Relaxed crystal structures

CoPS (P213), relaxed in r2SCAN:
{"group": "P2_13", "cell": {"a": 5.405}, "sites": [["P", "4a", 0.3855, 0.3855, 0.3855], ["Co", "4a", 0.9974, 0.9974, 0.9974], ["S", "4a", 0.6152, 0.6152, 0.6152]]}

FePS (P21/c), relaxed in r2SCAN:
{"group": "P2_1/c", "cell": {"a": 5.499, "b": 5.489, "c": 5.543, "beta": 111.1}, "sites": [["Fe", "4e", 0.2765, 0.0008, 0.2926], ["P", "4e", 0.1476, 0.6263, 0.3734], ["S", "4e", 0.3404, 0.3746, 0.1839]]}

CoAsS (Pca21), relaxed in r2SCAN:
{"group": "Pca2_1", "cell": {"a": 5.561, "b": 5.567, "c": 5.555}, "sites": [["Co", "4a", 0.9949, 0.2592, 0], ["As", "4a", 0.6198, 0.8696, 0.6178], ["S", "4a", 0.3825, 0.6307, 0.3809]]}

CoPS (Pca21), relaxed in r2SCAN:
{"group": "Pca2_1", "cell": {"a": 5.401, "b": 5.423, "c": 5.389}, "sites": [["Co", "4a", 1.0044, 0.2464, 0], ["P", "4a", 0.6152, 0.8693, 0.6166], ["S", "4a", 0.3857, 0.6373, 0.3881]]}

CoNS (Pca21), relaxed in r2SCAN:
{"group": "Pca2_1", "cell": {"a": 4.933, "b": 4.925, "c": 4.95}, "sites": [["Co", "4a", 0.0112, 0.2315, 0.98], ["N", "4a", 0.6035, 0.8577, 0.587], ["S", "4a", 0.4078, 0.6646, 0.3905]]}

NiSiS (Pca21), relaxed in r2SCAN:
{"group": "Pca2_1", "cell": {"a": 5.503, "b": 5.572, "c": 5.461}, "sites": [["Ni", "4a", 0.0024, 0.2529, 0], ["Si", "4a", 0.6125, 0.8728, 0.6104], ["S", "4a", 0.3824, 0.6349, 0.3848]]}

CoPS (P21/c), relaxed in r2SCAN:
{"group": "P2_1/c", "cell": {"a": 5.391, "b": 5.407, "c": 5.413, "beta": 90.74}, "sites": [["Co", "2a", 0, 0, 0], ["Co", "2d", 0.5, 0, 0.5], ["P", "4e", 0.3884, 0.3831, 0.3823], ["S", "4e", 0.8772, 0.1144, 0.6125]]}

CoPS (P21/c), relaxed in r2SCAN:
{"group": "P2_1/c", "cell": {"a": 5.57, "b": 5.399, "c": 5.538, "beta": 104.26}, "sites": [["Co", "4e", 0.2471, -0.0051, 0.2517], ["P", "4e", 0.1435, 0.6193, 0.3548], ["S", "4e", 0.3453, 0.3788, 0.1577]]}
